Relaxed structures from a DFT study of these cases:
- trichloro(cyclopentadienyl)hafnium adsorbed on a full inhibitor layer of (dimethylamino)trimethylsilane (bound by SiMe3(NMe2) → SiC5H14N* + ½ H2; 1.9 per nm²) on bare Ru(0001)
- the reaction HfCpCl3 → Hf(C5H5)Cl2* + Cl* (HfCpCl3 = trichloro(cyclopentadienyl)hafnium) at a full inhibitor layer of (dimethylamino)trimethylsilane (bound by SiMe3(NMe2) → SiC5H14N* + ½ H2; 1.9 per nm²) on bare Ru(0001)
- the reaction HfCpCl3 → C5H4Cl3Hf* + H* (by C-H scission; HfCpCl3 = trichloro(cyclopentadienyl)hafnium) at a full inhibitor layer of (dimethylamino)trimethylsilane (bound by SiMe3(NMe2) → SiC5H14N* + ½ H2; 1.9 per nm²) on bare Ru(0001)
- the reaction [C5H14NSi]* + HfCpCl3 → Cl* + [C5H14NSi]Hf(C5H5)Cl2* (HfCpCl3 = trichloro(cyclopentadienyl)hafnium) at a full inhibitor layer of (dimethylamino)trimethylsilane (bound by SiMe3(NMe2) → SiC5H14N* + ½ H2; 1.9 per nm²) on bare Ru(0001)
- trichloro(cyclopentadienyl)hafnium adsorbed on a full inhibitor layer of (dimethylamino)trimethylsilane (bound by SiMe3(NMe2) → SiC5H14N* + ½ H2; 1.9 per nm²), less one molecule per cell, on bare Ru(0001)
- the reaction HfCpCl3 → Hf(C5H5)Cl2* + Cl* (HfCpCl3 = trichloro(cyclopentadienyl)hafnium) at a full inhibitor layer of (dimethylamino)trimethylsilane (bound by SiMe3(NMe2) → SiC5H14N* + ½ H2; 1.9 per nm²), less one molecule per cell, on bare Ru(0001)

They can include metastable forms and reference structures, such as a clean host or a free molecule. Learned potentials proposed many of the starting structures, and made any amorphous part.

A slab (C20Cl3H47HfN3Ru100Si3), relaxed in r2SCAN+rVV10 with the first 50 atoms held:
177
Lattice="13.485 0 0 -6.7425 11.6784 0 0 0 30" pbc="T T F"
Ru 0 1.557 6
Ru 2.697 1.557 6
Ru 5.394 1.557 6
Ru 8.091 1.557 6
Ru 10.788 1.557 6
Ru -1.349 3.893 6
Ru 1.348 3.893 6
Ru 4.045 3.893 6
Ru 6.742 3.893 6
Ru 9.439 3.893 6
Ru -2.697 6.229 6
Ru 0 6.229 6
Ru 2.697 6.229 6
Ru 5.394 6.229 6
Ru 8.091 6.229 6
Ru -4.046 8.564 6
Ru -1.349 8.564 6
Ru 1.348 8.564 6
Ru 4.045 8.564 6
Ru 6.742 8.564 6
Ru -5.394 10.9 6
Ru -2.697 10.9 6
Ru 0 10.9 6
Ru 2.697 10.9 6
Ru 5.394 10.9 6
Ru 1.348 0.779 8.126
Ru 4.045 0.779 8.126
Ru 6.742 0.779 8.126
Ru 9.439 0.779 8.126
Ru 12.136 0.779 8.126
Ru 0 3.114 8.126
Ru 2.697 3.114 8.126
Ru 5.394 3.114 8.126
Ru 8.091 3.114 8.126
Ru 10.788 3.114 8.126
Ru -1.349 5.45 8.126
Ru 1.348 5.45 8.126
Ru 4.045 5.45 8.126
Ru 6.742 5.45 8.126
Ru 9.439 5.45 8.126
Ru -2.697 7.786 8.126
Ru 0 7.786 8.126
Ru 2.697 7.786 8.126
Ru 5.394 7.786 8.126
Ru 8.091 7.786 8.126
Ru -4.046 10.121 8.126
Ru -1.349 10.121 8.126
Ru 1.348 10.121 8.126
Ru 4.045 10.121 8.126
Ru 6.742 10.121 8.126
Ru -2.697 6.227 10.25
Ru 0.001 6.226 10.238
Ru -4.038 8.561 10.247
Ru -1.344 8.567 10.241
Ru 1.35 8.565 10.241
Ru 6.731 8.555 10.221
Ru -2.681 10.894 10.221
Ru 0 10.896 10.237
Ru 2.691 10.899 10.245
Ru 5.396 10.895 10.244
Ru 0.011 1.573 10.286
Ru 2.698 1.558 10.256
Ru 5.394 1.559 10.261
Ru 8.092 1.562 10.258
Ru 10.786 1.564 10.252
Ru -1.338 3.892 10.256
Ru 1.342 3.884 10.265
Ru 4.045 3.9 10.251
Ru 6.746 3.898 10.264
Ru 9.436 3.892 10.252
Ru 2.695 6.23 10.256
Ru 5.396 6.223 10.254
Ru 8.085 6.218 10.259
Ru 4.043 8.552 10.252
Ru -5.391 10.913 10.265
Ru 4.066 0.771 12.324
Ru 6.755 0.808 12.287
Ru 9.428 0.779 12.322
Ru 12.12 0.77 12.279
Ru 2.726 3.132 12.305
Ru 5.392 3.1 12.29
Ru 8.094 3.092 12.301
Ru 10.759 3.149 12.292
Ru -1.365 5.489 12.282
Ru 1.369 5.48 12.291
Ru 4.019 5.454 12.288
Ru 9.468 5.454 12.29
Ru -2.682 7.747 12.286
Ru 0.011 7.79 12.291
Ru 2.679 7.776 12.296
Ru 5.417 7.781 12.338
Ru 8.104 7.789 12.296
Ru -4.01 10.121 12.295
Ru 1.312 10.091 12.289
Ru 4.016 10.119 12.293
Ru 6.751 10.082 12.287
Ru 1.313 0.773 12.363
Ru -0.013 3.159 12.41
Ru 6.734 5.419 12.399
Ru -1.348 10.124 12.377
C 6.689 8.354 14.015
C -2.556 10.784 14.041
H 7.818 8.111 14.162
H -3.603 10.308 14.187
H 4.011 0.214 14.263
Cl 3.99 11.525 14.317
H 6.611 9.381 14.442
H 1.099 11 14.395
C 0.933 0.552 14.475
H 2.968 3.452 14.619
H 11.237 3.687 14.599
H -0.031 0.066 14.678
N -0.161 3.337 14.716
H 6.381 0.977 14.774
H 1.134 5.025 14.792
H -0.599 5.401 14.803
N 6.719 5.492 14.752
H 6.273 3.445 14.929
H 8.464 4.315 14.866
H 8.765 6.057 14.895
H 3.64 6.473 14.879
H -5.048 11.565 14.901
H 11.689 2.009 15.004
H 4.858 4.5 14.952
H -0.783 7.917 15.141
C -1.542 3.054 15.164
C 0.16 4.702 15.176
H -2.518 7.857 15.178
H 0.958 9.392 15.19
C 5.886 4.403 15.297
C 8.093 5.271 15.253
Si 6.057 7.111 15.25
Si 0.983 2.118 15.425
C 0.972 10.465 15.363
C 2.666 2.92 15.537
H 3.847 8.079 15.534
C 4.221 7.05 15.604
Si -1.852 10.131 15.637
H 3.428 2.154 15.71
C -1.649 8.287 15.697
C 6.406 0.745 15.855
H 1.901 10.739 15.92
N -0.246 10.944 16.055
H -1.665 3.289 16.23
H 7.298 1.253 16.254
H 0.17 4.755 16.277
H 5.522 1.14 16.351
H 2.713 3.642 16.358
H 5.906 4.397 16.399
H 8.115 5.242 16.351
H 4.032 6.667 16.613
H -1.642 7.894 16.718
H 7.911 7.701 16.85
H -3.965 10.187 16.846
C 6.831 7.549 16.915
H 0.825 7.98 16.933
C -2.986 10.64 17.038
H 3.598 0.041 17.096
C 0.434 1.817 17.204
H -0.512 1.273 17.256
H 6.388 8.489 17.26
H 1.192 1.201 17.698
H 6.64 6.795 17.685
H 3.21 8.922 17.718
H 0.332 2.735 17.79
Cl 9.521 0.712 17.903
C 1.025 8.506 17.855
H -2.651 10.303 18.021
Hf 0.873 10.994 17.96
C 2.288 8.988 18.276
H -0.98 8.608 18.829
C 0.077 8.825 18.856
Cl 6.098 0.632 19.184
C 2.123 9.593 19.545
C 0.758 9.497 19.903
H 2.898 10.083 20.115
H 0.306 9.889 20.8

A slab (C15H42N3Ru100Si3), relaxed in r2SCAN+rVV10 with the first 50 atoms held:
163
Lattice="13.485 0 0 -6.7425 11.6784 0 0 0 25" pbc="T T F"
Ru 0 1.557 6
Ru 2.697 1.557 6
Ru 5.394 1.557 6
Ru 8.091 1.557 6
Ru 10.788 1.557 6
Ru -1.349 3.893 6
Ru 1.348 3.893 6
Ru 4.045 3.893 6
Ru 6.742 3.893 6
Ru 9.439 3.893 6
Ru -2.697 6.229 6
Ru 0 6.229 6
Ru 2.697 6.229 6
Ru 5.394 6.229 6
Ru 8.091 6.229 6
Ru -4.046 8.564 6
Ru -1.349 8.564 6
Ru 1.348 8.564 6
Ru 4.045 8.564 6
Ru 6.742 8.564 6
Ru -5.394 10.9 6
Ru -2.697 10.9 6
Ru 0 10.9 6
Ru 2.697 10.9 6
Ru 5.394 10.9 6
Ru 1.348 0.779 8.126
Ru 4.045 0.779 8.126
Ru 6.742 0.779 8.126
Ru 9.439 0.779 8.126
Ru 12.136 0.779 8.126
Ru 0 3.114 8.126
Ru 2.697 3.114 8.126
Ru 5.394 3.114 8.126
Ru 8.091 3.114 8.126
Ru 10.788 3.114 8.126
Ru -1.349 5.45 8.126
Ru 1.348 5.45 8.126
Ru 4.045 5.45 8.126
Ru 6.742 5.45 8.126
Ru 9.439 5.45 8.126
Ru -2.697 7.786 8.126
Ru 0 7.786 8.126
Ru 2.697 7.786 8.126
Ru 5.394 7.786 8.126
Ru 8.091 7.786 8.126
Ru -4.046 10.121 8.126
Ru -1.349 10.121 8.126
Ru 1.348 10.121 8.126
Ru 4.045 10.121 8.126
Ru 6.742 10.121 8.126
Ru 8.092 1.56 10.248
Ru 0.001 6.228 10.243
Ru -4.039 8.559 10.246
Ru -1.342 8.568 10.24
Ru 4.042 8.562 10.24
Ru 6.729 8.554 10.224
Ru -2.682 10.894 10.221
Ru 0.001 10.897 10.247
Ru 0.012 1.573 10.259
Ru 2.7 1.558 10.252
Ru 5.395 1.558 10.269
Ru 10.787 1.553 10.264
Ru -1.339 3.893 10.252
Ru 1.342 3.887 10.264
Ru 4.047 3.899 10.253
Ru 6.742 3.896 10.259
Ru 9.435 3.891 10.254
Ru -2.697 6.224 10.253
Ru 2.693 6.23 10.253
Ru 5.393 6.225 10.253
Ru 8.085 6.218 10.261
Ru 1.349 8.565 10.251
Ru -5.393 10.91 10.259
Ru 2.696 10.899 10.252
Ru 5.389 10.899 10.252
Ru 1.297 0.767 12.345
Ru 4.059 0.767 12.33
Ru 6.77 0.81 12.301
Ru 9.446 0.776 12.305
Ru 12.112 0.764 12.284
Ru 2.72 3.131 12.307
Ru 5.389 3.102 12.291
Ru 8.101 3.083 12.296
Ru 10.755 3.116 12.291
Ru -1.362 5.489 12.285
Ru 1.366 5.481 12.29
Ru 4.017 5.456 12.287
Ru 9.467 5.454 12.291
Ru -2.683 7.747 12.288
Ru 0.004 7.787 12.292
Ru 2.697 7.783 12.295
Ru 5.408 7.79 12.346
Ru 8.103 7.788 12.297
Ru -4.015 10.12 12.294
Ru 1.356 10.109 12.319
Ru 4.019 10.143 12.293
Ru 6.732 10.086 12.293
Ru -0.028 3.147 12.403
Ru 6.734 5.418 12.396
Ru -1.353 10.115 12.363
C 6.692 8.326 14.023
C -2.581 10.787 13.988
H 4.012 0.229 14.223
H 7.824 8.08 14.16
H -3.628 10.325 14.175
C 0.8 0.52 14.425
H 1.306 10.394 14.438
H 2.863 3.51 14.534
H 6.621 9.347 14.46
H 13.252 0.154 14.584
H 11.153 3.523 14.584
N -0.231 3.261 14.695
N 6.728 5.457 14.728
H 6.927 0.924 14.753
H 8.464 4.264 14.834
H -0.767 5.304 14.805
H 11.67 1.844 14.878
H 6.278 3.404 14.897
H 4.864 4.468 14.923
H 0.979 5.003 14.852
H 8.781 6.006 14.868
H 3.65 6.489 14.874
H -5.297 11.428 14.866
C -1.599 2.888 15.113
H -1.002 7.874 15.114
C 0.008 4.63 15.193
C 8.103 5.223 15.224
C 5.892 4.363 15.265
Si 6.075 7.073 15.265
Si 0.957 2.076 15.384
C 2.629 2.903 15.427
H -2.728 7.937 15.399
H 3.426 2.16 15.514
C 1 10.144 15.496
C 4.249 6.994 15.637
H 0.89 9.063 15.558
Si -1.785 10.195 15.612
H 3.875 8.022 15.69
C -1.767 8.337 15.742
C 6.711 0.593 15.795
N -0.194 10.838 15.878
H 5.81 1.112 16.126
H 1.853 10.462 16.109
H -1.739 3.054 16.19
H 2.698 3.584 16.283
H -0.028 4.663 16.293
H 8.13 5.192 16.321
H 7.554 0.929 16.412
H 5.912 4.35 16.366
H 4.078 6.517 16.608
H 7.957 7.662 16.831
H -1.618 8.028 16.782
H 3.752 0.27 16.948
C 6.881 7.495 16.913
H -3.896 10.442 16.88
C -2.889 10.861 16.978
C 0.491 1.782 17.185
H -0.435 1.213 17.288
H 6.432 8.423 17.283
H 1.287 1.192 17.651
H 6.713 6.73 17.676
H 0.393 2.704 17.766
H -2.504 10.586 17.963

A slab (C15Cl3H33HfN2Ru100Si2), relaxed in r2SCAN+rVV10 with the first 50 atoms held:
156
Lattice="13.485 0 0 -6.7425 11.6784 0 0 0 25" pbc="T T F"
Ru 0 1.557 6
Ru 2.697 1.557 6
Ru 5.394 1.557 6
Ru 8.091 1.557 6
Ru 10.788 1.557 6
Ru -1.349 3.893 6
Ru 1.348 3.893 6
Ru 4.045 3.893 6
Ru 6.742 3.893 6
Ru 9.439 3.893 6
Ru -2.697 6.229 6
Ru 0 6.229 6
Ru 2.697 6.229 6
Ru 5.394 6.229 6
Ru 8.091 6.229 6
Ru -4.046 8.564 6
Ru -1.349 8.564 6
Ru 1.348 8.564 6
Ru 4.045 8.564 6
Ru 6.742 8.564 6
Ru -5.394 10.9 6
Ru -2.697 10.9 6
Ru 0 10.9 6
Ru 2.697 10.9 6
Ru 5.394 10.9 6
Ru 1.348 0.779 8.126
Ru 4.045 0.779 8.126
Ru 6.742 0.779 8.126
Ru 9.439 0.779 8.126
Ru 12.136 0.779 8.126
Ru 0 3.114 8.126
Ru 2.697 3.114 8.126
Ru 5.394 3.114 8.126
Ru 8.091 3.114 8.126
Ru 10.788 3.114 8.126
Ru -1.349 5.45 8.126
Ru 1.348 5.45 8.126
Ru 4.045 5.45 8.126
Ru 6.742 5.45 8.126
Ru 9.439 5.45 8.126
Ru -2.697 7.786 8.126
Ru 0 7.786 8.126
Ru 2.697 7.786 8.126
Ru 5.394 7.786 8.126
Ru 8.091 7.786 8.126
Ru -4.046 10.121 8.126
Ru -1.349 10.121 8.126
Ru 1.348 10.121 8.126
Ru 4.045 10.121 8.126
Ru 6.742 10.121 8.126
Ru 0.005 1.57 10.247
Ru 2.696 1.566 10.248
Ru 5.393 1.556 10.249
Ru 8.087 1.558 10.243
Ru -1.34 3.894 10.248
Ru 6.747 3.892 10.21
Ru 5.391 6.232 10.24
Ru -4.042 8.559 10.242
Ru -1.346 8.56 10.245
Ru 4.038 8.565 10.244
Ru 0.009 10.891 10.249
Ru 10.785 1.556 10.26
Ru 1.344 3.887 10.262
Ru 4.046 3.903 10.255
Ru 9.435 3.894 10.261
Ru -2.7 6.224 10.26
Ru 0 6.219 10.255
Ru 2.692 6.23 10.256
Ru 8.084 6.229 10.27
Ru 1.348 8.57 10.267
Ru 6.737 8.553 10.282
Ru -5.397 10.916 10.257
Ru -2.685 10.895 10.252
Ru 2.691 10.891 10.26
Ru 5.388 10.898 10.258
Ru 1.334 0.752 12.326
Ru 4.057 0.793 12.284
Ru 6.738 0.829 12.274
Ru 9.453 0.793 12.287
Ru 12.1 0.764 12.275
Ru 2.73 3.133 12.311
Ru 5.406 3.115 12.295
Ru 8.077 3.096 12.291
Ru 10.763 3.097 12.28
Ru 4.036 5.441 12.3
Ru 6.708 5.39 12.308
Ru -1.328 5.465 12.279
Ru 1.368 5.465 12.296
Ru -2.663 7.775 12.281
Ru 0.004 7.754 12.304
Ru 2.687 7.756 12.29
Ru 8.112 7.83 12.345
Ru -4.027 10.133 12.27
Ru 4.044 10.143 12.286
Ru 6.731 10.138 12.288
Ru -1.373 10.151 12.326
Ru -0.012 3.106 12.401
Ru 9.463 5.435 12.355
Ru 5.367 7.786 12.362
Ru 1.34 10.143 12.396
C 1.148 0.267 14.398
C -1.74 10.494 14.403
H 0.151 7.366 14.526
H 11.208 3.103 14.612
H 2.978 3.411 14.581
H 9.175 0.396 14.663
N -0.154 2.994 14.684
Cl 8.458 8.377 14.726
N 1.281 10.292 14.684
H -6.468 11.323 14.658
H -1.843 11.556 14.68
H 7.421 0.653 14.804
H 11.865 1.454 14.777
Cl 9.717 5.486 14.777
Hf 7.198 6.123 14.75
Cl 5.331 7.89 14.798
H -2.645 9.978 14.758
H -4.712 11.397 14.759
H 5.597 3.329 14.932
H 0.944 4.791 14.943
H -0.818 4.988 14.895
H 2.316 8.449 14.885
H 3.342 9.894 14.883
C 8.249 0.008 15.118
C 11.999 2.498 15.083
C 2.388 9.483 15.232
Si 1.105 1.85 15.345
C -0.005 4.349 15.257
Si -0.334 9.737 15.331
C 2.734 2.752 15.432
H -1.379 7.511 15.403
C -0.346 7.872 15.374
H 3.545 2.022 15.507
C 6.026 4.038 15.628
H 8.116 3.313 15.839
H 4.358 5.462 15.977
C 7.348 4.018 16.121
H 8.357 0.068 16.209
H 11.861 2.573 16.17
C 5.368 5.15 16.194
H 2.771 3.383 16.326
H 0.168 7.514 16.273
H 2.392 9.496 16.332
H -0.054 4.322 16.355
C 7.5 5.103 17.023
C 0.635 1.492 17.133
C 6.277 5.804 17.066
C -0.418 10.286 17.131
H -0.238 0.843 17.217
H -0.554 11.364 17.238
H 1.474 0.965 17.597
H 8.405 5.364 17.55
H 6.074 6.702 17.632
H -1.291 9.804 17.582
H 0.454 2.392 17.727
H 0.454 9.99 17.721

A slab (C15Cl3H33HfN2Ru100Si2), relaxed in r2SCAN+rVV10 with the first 50 atoms held:
156
Lattice="13.485 0 0 -6.7425 11.6784 0 0 0 25" pbc="T T F"
Ru 0 1.557 6
Ru 2.697 1.557 6
Ru 5.394 1.557 6
Ru 8.091 1.557 6
Ru 10.788 1.557 6
Ru -1.349 3.893 6
Ru 1.348 3.893 6
Ru 4.045 3.893 6
Ru 6.742 3.893 6
Ru 9.439 3.893 6
Ru -2.697 6.229 6
Ru 0 6.229 6
Ru 2.697 6.229 6
Ru 5.394 6.229 6
Ru 8.091 6.229 6
Ru -4.046 8.564 6
Ru -1.349 8.564 6
Ru 1.348 8.564 6
Ru 4.045 8.564 6
Ru 6.742 8.564 6
Ru -5.394 10.9 6
Ru -2.697 10.9 6
Ru 0 10.9 6
Ru 2.697 10.9 6
Ru 5.394 10.9 6
Ru 1.348 0.779 8.126
Ru 4.045 0.779 8.126
Ru 6.742 0.779 8.126
Ru 9.439 0.779 8.126
Ru 12.136 0.779 8.126
Ru 0 3.114 8.126
Ru 2.697 3.114 8.126
Ru 5.394 3.114 8.126
Ru 8.091 3.114 8.126
Ru 10.788 3.114 8.126
Ru -1.349 5.45 8.126
Ru 1.348 5.45 8.126
Ru 4.045 5.45 8.126
Ru 6.742 5.45 8.126
Ru 9.439 5.45 8.126
Ru -2.697 7.786 8.126
Ru 0 7.786 8.126
Ru 2.697 7.786 8.126
Ru 5.394 7.786 8.126
Ru 8.091 7.786 8.126
Ru -4.046 10.121 8.126
Ru -1.349 10.121 8.126
Ru 1.348 10.121 8.126
Ru 4.045 10.121 8.126
Ru 6.742 10.121 8.126
Ru 2.694 1.565 10.242
Ru 8.097 1.554 10.248
Ru 6.747 3.888 10.203
Ru 5.39 6.234 10.238
Ru -4.044 8.561 10.246
Ru -1.346 8.559 10.235
Ru 4.042 8.567 10.249
Ru 0.007 10.888 10.249
Ru 5.386 10.894 10.244
Ru 0.007 1.57 10.252
Ru 5.393 1.561 10.251
Ru 10.78 1.563 10.254
Ru -1.339 3.885 10.254
Ru 1.347 3.885 10.261
Ru 4.044 3.894 10.254
Ru 9.439 3.898 10.267
Ru -2.699 6.224 10.26
Ru -0.004 6.222 10.252
Ru 2.694 6.229 10.254
Ru 8.091 6.232 10.267
Ru 6.74 8.549 10.275
Ru 1.344 8.57 10.262
Ru -5.386 10.911 10.251
Ru -2.697 10.892 10.259
Ru 2.687 10.897 10.262
Ru 1.303 0.76 12.335
Ru 4.044 0.777 12.307
Ru 6.726 0.803 12.301
Ru 9.444 0.803 12.294
Ru 12.124 0.755 12.301
Ru 2.728 3.125 12.291
Ru 5.389 3.147 12.295
Ru 8.093 3.099 12.29
Ru 10.764 3.091 12.289
Ru 4.031 5.43 12.297
Ru 6.708 5.393 12.293
Ru -1.324 5.477 12.287
Ru 1.354 5.469 12.295
Ru -2.653 7.805 12.291
Ru -0.01 7.757 12.286
Ru 2.684 7.768 12.285
Ru -4.018 10.113 12.289
Ru 4.015 10.12 12.278
Ru 6.751 10.146 12.28
Ru -1.356 10.17 12.332
Ru 0.027 3.14 12.411
Ru 9.458 5.431 12.35
Ru 5.366 7.786 12.358
Ru 8.115 7.826 12.351
Ru 1.367 10.092 12.415
C 0.037 0.206 14.031
C -1.187 11.539 14.02
H 12.389 0.449 14.16
H 6.347 0.703 14.165
H 4.643 0.328 14.454
H 6.844 10.86 14.466
N 0.121 3.098 14.731
N 1.266 10.056 14.737
H -1.468 4.471 14.847
Cl 9.481 5.314 14.794
Hf 7.047 6.119 14.752
Cl 5.296 8.024 14.787
Cl 8.443 8.298 14.756
H 8.68 0.389 14.911
H 11.505 2.775 14.87
H 5.373 3.328 14.853
H 2.075 3.926 14.909
H 0.755 5.105 14.886
H 1.062 7.947 14.916
H -1.267 8.023 14.897
H 2.73 8.54 14.906
H 3.218 10.845 14.879
H 3.078 1.842 14.992
C -1.22 3.477 15.228
Si 0.626 1.439 15.302
C 1.059 4.117 15.255
C 1.716 8.746 15.263
Si -0.448 10.376 15.282
C 2.214 11.068 15.258
C 5.775 4.044 15.56
C -1.36 8.798 15.663
H -2.426 9.031 15.739
H 2.719 0.34 15.846
C 2.434 1.393 15.751
H 4.116 5.512 15.753
H 7.823 3.276 15.944
C 5.099 5.181 16.055
C 7.052 4.001 16.156
H -1.248 3.509 16.325
H 1.043 4.137 16.356
H 1.737 8.752 16.363
H 2.242 11.057 16.356
H -1.036 8.39 16.625
H 2.616 1.883 16.712
H 6.802 0.633 16.81
H 12.108 0.999 16.755
C -0.297 1.077 16.898
C -0.371 11.312 16.91
C 5.95 5.824 16.991
C 7.158 5.098 17.05
H 0.056 0.113 17.279
H -1.395 11.435 17.276
H 5.724 6.731 17.532
H 8.024 5.35 17.644
H -0.108 1.822 17.675
H 0.186 10.773 17.681

A slab (C10H28N2Ru100Si2), relaxed in r2SCAN+rVV10 with the first 50 atoms held:
142
Lattice="13.485 0 0 -6.7425 11.6784 0 0 0 25" pbc="T T F"
Ru 0 1.557 6
Ru 2.697 1.557 6
Ru 5.394 1.557 6
Ru 8.091 1.557 6
Ru 10.788 1.557 6
Ru -1.349 3.893 6
Ru 1.348 3.893 6
Ru 4.045 3.893 6
Ru 6.742 3.893 6
Ru 9.439 3.893 6
Ru -2.697 6.229 6
Ru 0 6.229 6
Ru 2.697 6.229 6
Ru 5.394 6.229 6
Ru 8.091 6.229 6
Ru -4.046 8.564 6
Ru -1.349 8.564 6
Ru 1.348 8.564 6
Ru 4.045 8.564 6
Ru 6.742 8.564 6
Ru -5.394 10.9 6
Ru -2.697 10.9 6
Ru 0 10.9 6
Ru 2.697 10.9 6
Ru 5.394 10.9 6
Ru 1.348 0.779 8.126
Ru 4.045 0.779 8.126
Ru 6.742 0.779 8.126
Ru 9.439 0.779 8.126
Ru 12.136 0.779 8.126
Ru 0 3.114 8.126
Ru 2.697 3.114 8.126
Ru 5.394 3.114 8.126
Ru 8.091 3.114 8.126
Ru 10.788 3.114 8.126
Ru -1.349 5.45 8.126
Ru 1.348 5.45 8.126
Ru 4.045 5.45 8.126
Ru 6.742 5.45 8.126
Ru 9.439 5.45 8.126
Ru -2.697 7.786 8.126
Ru 0 7.786 8.126
Ru 2.697 7.786 8.126
Ru 5.394 7.786 8.126
Ru 8.091 7.786 8.126
Ru -4.046 10.121 8.126
Ru -1.349 10.121 8.126
Ru 1.348 10.121 8.126
Ru 4.045 10.121 8.126
Ru 6.742 10.121 8.126
Ru 2.694 1.565 10.241
Ru 5.396 1.568 10.246
Ru 8.095 1.559 10.246
Ru 6.741 3.893 10.247
Ru -0.002 6.226 10.249
Ru -1.346 8.559 10.225
Ru 4.046 8.566 10.249
Ru -2.698 10.888 10.249
Ru 0.007 10.889 10.249
Ru 5.385 10.891 10.245
Ru 0.006 1.569 10.252
Ru 10.776 1.561 10.252
Ru -1.341 3.887 10.259
Ru 1.348 3.887 10.263
Ru 4.045 3.894 10.256
Ru 9.437 3.897 10.261
Ru -2.7 6.226 10.253
Ru 2.696 6.228 10.258
Ru 5.393 6.231 10.252
Ru 8.092 6.231 10.252
Ru -4.049 8.564 10.25
Ru 1.341 8.571 10.26
Ru 6.741 8.558 10.259
Ru -5.385 10.909 10.256
Ru 2.688 10.895 10.256
Ru 12.126 0.75 12.293
Ru 1.299 0.76 12.336
Ru 4.039 0.767 12.3
Ru 6.721 0.798 12.3
Ru 9.441 0.803 12.294
Ru 2.724 3.12 12.295
Ru 8.099 3.126 12.303
Ru 10.749 3.124 12.298
Ru 5.382 3.154 12.302
Ru 4.047 5.449 12.306
Ru 6.742 5.442 12.305
Ru -1.361 5.48 12.291
Ru 1.355 5.47 12.296
Ru 9.44 5.457 12.305
Ru -2.704 7.786 12.298
Ru -0.02 7.762 12.289
Ru 2.711 7.767 12.295
Ru 5.388 7.778 12.308
Ru 8.098 7.782 12.305
Ru -4.044 10.08 12.301
Ru 4.043 10.093 12.287
Ru 6.759 10.112 12.318
Ru -1.355 10.165 12.331
Ru 0.012 3.146 12.407
Ru 1.374 10.093 12.412
C 0.049 0.231 14.037
C -1.176 11.511 14.028
H 12.396 0.452 14.156
H 6.341 0.687 14.172
H 4.651 0.285 14.468
H 6.867 10.885 14.473
N 0.008 3.115 14.726
N 1.32 10.093 14.729
H 11.429 2.597 14.842
H -1.716 4.334 14.815
H -1.086 7.937 14.841
H 3.212 11.02 14.842
H 8.592 0.474 14.873
H 3.054 2.023 14.935
H 1.887 4.092 14.947
H 0.479 5.165 14.902
H 1.275 7.977 14.929
H 2.891 8.696 14.939
C -1.371 3.371 15.205
C 2.198 11.177 15.227
Si 0.619 1.492 15.292
C 0.853 4.203 15.273
C 1.858 8.828 15.281
Si -0.409 10.332 15.264
C -1.25 8.704 15.604
H -2.331 8.877 15.635
C 2.435 1.552 15.703
H 2.777 0.516 15.809
H -1.411 3.401 16.301
H 2.235 11.183 16.324
H 0.813 4.216 16.373
H 1.855 8.846 16.381
H -0.939 8.313 16.578
H 2.6 2.06 16.657
H 12.175 0.938 16.808
H 6.746 0.561 16.854
C -0.234 1.088 16.917
C -0.38 11.22 16.921
H 0.19 0.155 17.3
H -1.409 11.281 17.289
H -0.072 1.854 17.68
H 0.199 10.681 17.676
